Relaxed structures from a DFT study of an adlayer of TaCp on N-terminated ε-TaN(10-11)

They can include metastable forms and reference structures, such as a clean host or a free molecule. Learned potentials proposed many of the starting structures, and made any amorphous part.

A slab (C50H50N84Ta94), relaxed in rev-vdW-DF2 with the first 98 atoms held:
278
Lattice="14.9646 0 0 -5.2147 13.088 0 0 0 27.5" pbc="T T F"
N 11.251 1.442 6
N 1.955 3.312 6
N 7.623 5.182 6
N -1.673 7.051 6
N 3.996 8.921 6
N 9.664 10.791 6
N 0.368 12.661 6
Ta 7.607 0.112 6.553
Ta 13.276 1.981 6.553
Ta 3.98 3.851 6.553
Ta 9.648 5.721 6.553
Ta 0.352 7.59 6.553
Ta 6.02 9.46 6.553
Ta -3.276 11.33 6.553
N 3.023 0.073 6.961
Ta 1.599 1.541 6.961
N 8.692 1.943 6.961
Ta 7.267 3.411 6.961
N -0.604 3.812 6.961
Ta -2.029 5.281 6.961
N 5.064 5.682 6.961
Ta 3.64 7.15 6.961
N 10.732 7.552 6.961
Ta 9.308 9.02 6.961
N 1.436 9.422 6.961
Ta 0.012 10.89 6.961
N 7.105 11.291 6.961
Ta 5.68 12.76 6.961
Ta 4.886 1.101 7.369
Ta 10.555 2.971 7.369
Ta 1.259 4.841 7.369
Ta 6.927 6.711 7.369
Ta -2.369 8.58 7.369
Ta 3.3 10.45 7.369
Ta 8.968 12.32 7.369
N -0.182 1.239 7.922
N 5.487 3.109 7.922
N 11.155 4.979 7.922
N 1.859 6.848 7.922
N 7.527 8.718 7.922
N -1.769 10.588 7.922
N 3.9 12.457 7.922
N 6.716 0.673 8.447
N 12.385 2.542 8.447
N 3.089 4.412 8.447
N 8.757 6.282 8.447
N -0.539 8.151 8.447
N 5.129 10.021 8.447
N -4.167 11.891 8.447
Ta 8.741 1.212 9
Ta -0.555 3.081 9
Ta 5.113 4.951 9
Ta 10.782 6.821 9
Ta 1.486 8.69 9
Ta 7.154 10.56 9
Ta -2.142 12.43 9
Ta 12.029 0.772 9.408
N 4.157 1.173 9.408
Ta 2.733 2.641 9.408
N 9.826 3.043 9.408
Ta 8.401 4.511 9.408
N 0.529 4.912 9.408
Ta -0.895 6.381 9.408
N 6.198 6.782 9.408
Ta 4.773 8.251 9.408
N -3.098 8.652 9.408
Ta 10.442 10.12 9.408
N 2.57 10.521 9.408
Ta 1.146 11.99 9.408
N 8.239 12.391 9.408
Ta 0.352 0.332 9.816
Ta 6.02 2.201 9.816
Ta 11.689 4.071 9.816
Ta 2.393 5.941 9.816
Ta 8.061 7.811 9.816
Ta -1.235 9.68 9.816
Ta 4.433 11.55 9.816
N 10.248 0.469 10.369
N 0.952 2.339 10.369
N 6.62 4.209 10.369
N 12.289 6.078 10.369
N 2.993 7.948 10.369
N 8.661 9.818 10.369
N -0.635 11.688 10.369
N 7.85 1.772 10.894
N -1.446 3.642 10.894
N 4.223 5.512 10.894
N 9.891 7.382 10.894
N 0.595 9.251 10.894
N 6.263 11.121 10.894
N -3.033 12.991 10.894
Ta 4.206 0.442 11.447
Ta 9.875 2.312 11.447
Ta 0.579 4.181 11.447
Ta 6.247 6.051 11.447
Ta -3.049 7.921 11.447
Ta 2.619 9.79 11.447
Ta 8.288 11.66 11.447
N 14.596 0.421 11.835
Ta 3.873 3.736 11.848
N 10.95 4.156 11.845
N 1.659 6.025 11.843
N 7.34 7.893 11.815
N -1.953 9.761 11.838
Ta 13.176 1.879 11.882
N 5.293 2.268 11.871
Ta 9.533 5.619 11.888
Ta 0.232 7.484 11.861
Ta 5.927 9.359 11.864
Ta -3.377 11.221 11.857
N 3.71 11.627 11.87
Ta 2.281 13.087 11.88
Ta 9.213 8.907 12.243
Ta 1.51 1.44 12.275
Ta 7.158 3.304 12.28
Ta 12.821 5.168 12.252
Ta 3.529 7.061 12.254
Ta -0.08 10.768 12.259
Ta 5.579 12.661 12.279
N 11.393 1.571 12.835
N 2.11 3.467 12.807
N 7.758 5.309 12.839
N -1.569 7.184 12.753
N 4.158 9.06 12.794
N 9.799 10.921 12.788
N 0.482 12.787 12.789
N -0.299 4.712 13.332
N 5.341 6.584 13.264
N 11.021 8.402 13.332
N 7.404 12.22 13.323
N 3.308 0.929 13.417
N 8.965 2.832 13.366
N 1.788 10.257 13.369
Ta 7.404 7.211 13.835
Ta 5.368 1.551 13.938
Ta 11.008 3.425 13.892
Ta 1.762 5.359 13.906
Ta -1.933 9.041 13.875
Ta 3.882 10.88 13.935
Ta 9.469 12.817 13.89
N 0.773 1.552 14.312
Ta -0.699 2.958 14.319
N 6.423 3.383 14.259
N 12.055 5.26 14.256
N 2.835 7.176 14.29
N 8.514 8.97 14.264
N -0.84 10.835 14.26
N 4.89 12.722 14.293
Ta 8.643 1.071 14.446
Ta 5.002 4.862 14.357
Ta 10.565 6.668 14.384
Ta 1.31 8.493 14.351
Ta 7.13 10.471 14.387
Ta -2.376 12.204 14.352
Ta -0.993 6.293 14.617
Ta 10.388 10.009 14.617
Ta 1.06 11.803 14.627
Ta 11.926 0.668 14.729
Ta 2.604 2.609 14.685
Ta 4.747 8.057 14.653
Ta 8.239 4.42 14.753
N 3.099 4.568 15.251
N -0.619 8.288 15.319
N 5.296 10.005 15.257
N -4.173 11.906 15.319
N 6.687 0.728 15.37
N 12.442 2.633 15.391
N 8.665 6.443 15.397
H 2.641 11.45 15.734
Ta 12.4 4.56 16.207
H 4.825 3.344 16.319
H 0.842 4.652 16.264
Ta -0.54 10.115 16.278
Ta 6.554 6.392 16.379
Ta 8.767 8.449 16.373
Ta 8.915 11.821 16.429
H 7.495 3.321 16.464
C 5.454 4.381 16.535
C 9.093 0.633 16.627
H 0.446 1.477 16.582
Ta 10.427 2.516 16.615
H 2.727 6.627 16.736
H 5.832 12.535 16.757
C 6.889 4.168 16.858
Ta 0.093 7.213 16.982
Ta 6.142 9.216 16.962
Ta 1.895 12.785 17.032
C 10.461 0.318 17.094
H 3.053 8.83 17.141
C 1.102 5.09 17.242
H 4.523 6.276 17.188
H -2.738 9.959 17.195
H 4.074 11.302 17.235
C 0.012 0.774 17.286
Ta 3.148 4.003 17.288
H 12.88 1.486 17.483
H 11.307 5.962 17.512
C 2.064 6.204 17.493
H 2.916 1.019 17.572
C 8.54 1.585 17.637
H 7.601 2.129 17.58
C 4.934 5.311 17.608
H 11.446 7.791 17.561
C 13.637 0.759 17.753
C 3.895 9.141 17.764
H -3.474 12.53 17.753
C 10.459 8.012 17.94
C 4.388 10.471 17.854
C -4.503 12.809 17.942
H -1.623 7.739 18.041
C -2.025 9.936 18.033
H 9.456 6.024 18.137
C 2.999 1.883 18.223
H 10.333 3.727 18.191
C 7.15 4.753 18.151
C 9.98 9.315 18.216
H 10.59 10.194 18.187
C 11.505 3.878 18.306
C 0.112 5.159 18.284
C 11.788 5.316 18.271
C 9.421 7.096 18.265
C 10.621 0.942 18.384
H 5.218 2.171 18.353
H -0.701 4.448 18.427
C -1.198 8.755 18.354
H 0.15 10.424 18.364
C 0.751 11.322 18.516
H -0.698 13.041 18.473
C 6.033 5.475 18.579
C 9.476 1.71 18.693
H 0.882 2.465 18.69
C 4.226 2.465 18.677
H 8.099 4.689 18.681
C 1.626 6.859 18.718
C 4.61 8.361 18.723
C 8.639 9.208 18.702
C 0.294 12.676 18.703
C 8.302 12.789 18.694
C 1.945 2.631 18.828
C 8.318 7.822 18.758
C 5.4 10.521 18.841
C 9.563 12.172 18.833
H 11.488 0.89 19.023
H 4.412 7.325 18.968
H 8.052 10.016 19.122
C 2.018 11.204 19.144
C 0.484 6.165 19.191
H 7.415 7.395 19.166
H 2.119 7.684 19.221
H 2.566 10.28 19.248
C -2.15 10.722 19.209
H 5.924 11.413 19.157
H -2.672 11.669 19.303
H 7.424 12.507 19.262
C 6.563 0.288 19.358
C 5.528 9.21 19.387
C 12.278 5.742 19.519
H 5.968 6.02 19.52
H 9.801 11.38 19.532
H 9.363 2.33 19.583
C 3.922 3.515 19.586
C 12.017 3.468 19.607
C 2.41 12.46 19.614
H 6.553 1.331 19.662
C 2.522 3.633 19.658
H -2.462 6.767 19.806
C -0.874 8.924 19.763
H 12.054 2.454 19.994
H 4.644 4.138 20.101
H -0.07 6.385 20.097
H 3.361 12.697 20.082
H 1.973 4.379 20.224
H 6.213 8.915 20.178
C -1.435 10.1 20.244
C 12.444 4.593 20.316
H -0.243 8.271 20.356
H -1.295 10.502 21.247
H 12.879 4.575 21.316

A slab (C50H50N84Ta94), relaxed in rev-vdW-DF2 with the first 98 atoms held:
278
Lattice="14.9646 0 0 -5.2147 13.088 0 0 0 27.5" pbc="T T F"
N 11.251 1.442 6
N 1.955 3.312 6
N 7.623 5.182 6
N -1.673 7.051 6
N 3.996 8.921 6
N 9.664 10.791 6
N 0.368 12.661 6
Ta 7.607 0.112 6.553
Ta 13.276 1.981 6.553
Ta 3.98 3.851 6.553
Ta 9.648 5.721 6.553
Ta 0.352 7.59 6.553
Ta 6.02 9.46 6.553
Ta -3.276 11.33 6.553
N 3.023 0.073 6.961
Ta 1.599 1.541 6.961
N 8.692 1.943 6.961
Ta 7.267 3.411 6.961
N -0.604 3.812 6.961
Ta -2.029 5.281 6.961
N 5.064 5.682 6.961
Ta 3.64 7.15 6.961
N 10.732 7.552 6.961
Ta 9.308 9.02 6.961
N 1.436 9.422 6.961
Ta 0.012 10.89 6.961
N 7.105 11.291 6.961
Ta 5.68 12.76 6.961
Ta 4.886 1.101 7.369
Ta 10.555 2.971 7.369
Ta 1.259 4.841 7.369
Ta 6.927 6.711 7.369
Ta -2.369 8.58 7.369
Ta 3.3 10.45 7.369
Ta 8.968 12.32 7.369
N -0.182 1.239 7.922
N 5.487 3.109 7.922
N 11.155 4.979 7.922
N 1.859 6.848 7.922
N 7.527 8.718 7.922
N -1.769 10.588 7.922
N 3.9 12.457 7.922
N 6.716 0.673 8.447
N 12.385 2.542 8.447
N 3.089 4.412 8.447
N 8.757 6.282 8.447
N -0.539 8.151 8.447
N 5.129 10.021 8.447
N -4.167 11.891 8.447
Ta 8.741 1.212 9
Ta -0.555 3.081 9
Ta 5.113 4.951 9
Ta 10.782 6.821 9
Ta 1.486 8.69 9
Ta 7.154 10.56 9
Ta -2.142 12.43 9
Ta 12.029 0.772 9.408
N 4.157 1.173 9.408
Ta 2.733 2.641 9.408
N 9.826 3.043 9.408
Ta 8.401 4.511 9.408
N 0.529 4.912 9.408
Ta -0.895 6.381 9.408
N 6.198 6.782 9.408
Ta 4.773 8.251 9.408
N -3.098 8.652 9.408
Ta 10.442 10.12 9.408
N 2.57 10.521 9.408
Ta 1.146 11.99 9.408
N 8.239 12.391 9.408
Ta 0.352 0.332 9.816
Ta 6.02 2.201 9.816
Ta 11.689 4.071 9.816
Ta 2.393 5.941 9.816
Ta 8.061 7.811 9.816
Ta -1.235 9.68 9.816
Ta 4.433 11.55 9.816
N 10.248 0.469 10.369
N 0.952 2.339 10.369
N 6.62 4.209 10.369
N 12.289 6.078 10.369
N 2.993 7.948 10.369
N 8.661 9.818 10.369
N -0.635 11.688 10.369
N 7.85 1.772 10.894
N -1.446 3.642 10.894
N 4.223 5.512 10.894
N 9.891 7.382 10.894
N 0.595 9.251 10.894
N 6.263 11.121 10.894
N -3.033 12.991 10.894
Ta 4.206 0.442 11.447
Ta 9.875 2.312 11.447
Ta 0.579 4.181 11.447
Ta 6.247 6.051 11.447
Ta -3.049 7.921 11.447
Ta 2.619 9.79 11.447
Ta 8.288 11.66 11.447
N 14.596 0.424 11.834
N 5.287 2.278 11.847
N 10.945 4.16 11.839
N 7.335 7.895 11.818
N -1.968 9.771 11.841
Ta 2.292 13.086 11.85
Ta 13.174 1.881 11.882
Ta 3.863 3.735 11.86
Ta 9.525 5.622 11.889
N 1.66 6.02 11.857
Ta 0.233 7.483 11.864
Ta 5.918 9.358 11.869
Ta -3.389 11.226 11.859
N 3.725 11.628 11.863
Ta 12.821 5.169 12.246
Ta -0.092 10.766 12.25
Ta 1.512 1.446 12.287
Ta 7.157 3.304 12.275
Ta 3.523 7.056 12.261
Ta 9.205 8.909 12.255
Ta 5.589 12.669 12.273
N 11.392 1.575 12.83
N 2.11 3.455 12.846
N 7.754 5.308 12.84
N -1.572 7.191 12.752
N 4.148 9.049 12.802
N 9.803 10.928 12.803
N 0.512 12.778 12.779
N -0.293 4.71 13.336
N 5.33 6.569 13.269
N 11.009 8.405 13.345
N 1.775 10.27 13.322
N 7.405 12.224 13.327
N 3.306 0.922 13.383
N 8.957 2.832 13.362
Ta 7.381 7.2 13.836
Ta 5.363 1.542 13.918
Ta 11.016 3.429 13.876
Ta 1.767 5.341 13.927
Ta -1.945 9.049 13.877
Ta 3.87 10.91 13.916
Ta 9.476 12.822 13.896
N 12.041 5.263 14.233
N -0.851 10.834 14.238
N 0.761 1.565 14.314
Ta -0.713 2.954 14.319
N 6.431 3.383 14.255
N 2.823 7.174 14.304
N 8.485 8.979 14.27
N 4.886 12.738 14.279
Ta 8.591 1.065 14.421
Ta 4.995 4.843 14.363
Ta 10.551 6.672 14.396
Ta 1.309 8.525 14.351
Ta 7.104 10.485 14.405
Ta -2.284 12.296 14.521
Ta -1.008 6.295 14.6
Ta 10.373 10.03 14.639
Ta 1.123 11.814 14.583
Ta 11.943 0.68 14.73
Ta 2.664 2.531 14.737
Ta 4.739 8.053 14.658
Ta 8.223 4.419 14.778
N 6.696 0.736 15.329
N 3.106 4.524 15.316
N -0.598 8.323 15.298
N 5.255 10.026 15.274
N -4.193 11.921 15.343
N 12.432 2.664 15.409
N 8.639 6.441 15.386
Ta 12.338 4.627 16.196
Ta -0.575 10.266 16.236
H 3.387 12.893 16.16
H 4.935 3.359 16.277
H 0.732 4.639 16.273
Ta 6.476 6.339 16.391
Ta 8.616 8.455 16.354
Ta 8.906 11.844 16.447
Ta 5.089 0.135 16.564
Ta 10.397 2.53 16.554
H 7.534 3.29 16.593
C 5.48 4.328 16.561
C 9.167 0.617 16.692
H 0.647 1.382 16.681
H 2.608 6.629 16.75
H 5.934 12.573 16.832
C 6.917 4.159 16.915
Ta 0.061 7.236 16.933
Ta 5.989 9.28 17.009
C 10.545 0.359 17.132
H 4.52 6.233 17.129
H 2.902 8.646 17.111
H 3.629 11.168 17.076
C 0.951 5.115 17.254
C 0.12 0.731 17.376
H 13.025 1.575 17.384
Ta 2.941 4.128 17.392
H 11.123 6.042 17.354
C 1.965 6.198 17.528
H -3.041 9.421 17.504
H 7.504 1.801 17.628
C 4.855 5.231 17.61
C 13.711 0.808 17.727
C 8.54 1.495 17.659
H 1.227 10.408 17.686
H 11.146 7.743 17.77
C 3.678 9.068 17.751
C 4.019 10.441 17.782
H 2.627 1.248 17.941
C 10.145 8.013 18.045
C 0.789 11.378 17.98
H -3.489 12.385 18
H 10.153 3.851 18.068
C -4.518 12.729 18.091
C 7.078 4.729 18.233
C 11.584 5.448 18.178
H -1.379 7.695 18.185
C 9.686 9.34 18.211
H 10.319 10.203 18.177
C -0.584 11.693 18.249
C 11.287 4.022 18.29
C -0.087 5.261 18.251
H 9.149 6.059 18.295
C 9.082 7.135 18.346
C -1.053 8.81 18.317
H -1.453 11.037 18.305
C 10.69 1.09 18.371
H -0.914 4.568 18.403
C -2.402 9.404 18.381
C 1.562 12.48 18.408
H 2.639 12.527 18.368
C 2.706 2.139 18.545
C 5.924 5.399 18.625
C 8.31 9.286 18.625
C 8.225 12.846 18.65
C 9.46 1.74 18.679
H 4.925 2.493 18.725
C 1.497 6.889 18.723
C 7.961 7.904 18.736
C 4.46 8.405 18.748
H 7.991 4.678 18.825
C 5.027 10.643 18.762
H 0.577 2.708 18.887
C 9.432 12.16 18.897
C -0.626 12.975 18.879
C 5.925 0.356 18.983
H 11.574 1.158 18.982
C 3.914 2.777 18.984
H 4.376 7.362 19.027
H 7.744 10.12 19.023
C 1.63 2.911 19.052
H 5.452 11.599 19.052
H 7.282 12.601 19.122
C 0.314 6.257 19.164
H 7.048 7.516 19.161
H 2.024 7.69 19.229
H 3.718 0.288 19.379
C 12.065 5.937 19.405
C 5.27 9.38 19.381
H 6.261 1.264 19.478
H 9.302 2.394 19.536
C 11.728 3.687 19.637
H 5.822 5.938 19.566
H -2.652 6.97 19.643
C -2.629 9.917 19.644
H 9.543 11.351 19.608
C -0.509 9.071 19.667
C 3.562 3.887 19.802
C 2.166 3.963 19.843
H -0.265 6.557 20.034
H 0.494 8.825 20
H -3.521 10.431 19.994
H 11.694 2.707 20.105
H 5.965 9.199 20.199
H 4.254 4.559 20.297
C 12.173 4.839 20.282
H 1.592 4.72 20.364
C -1.447 9.717 20.429
H 12.568 4.877 21.298
H -1.309 10.058 21.455
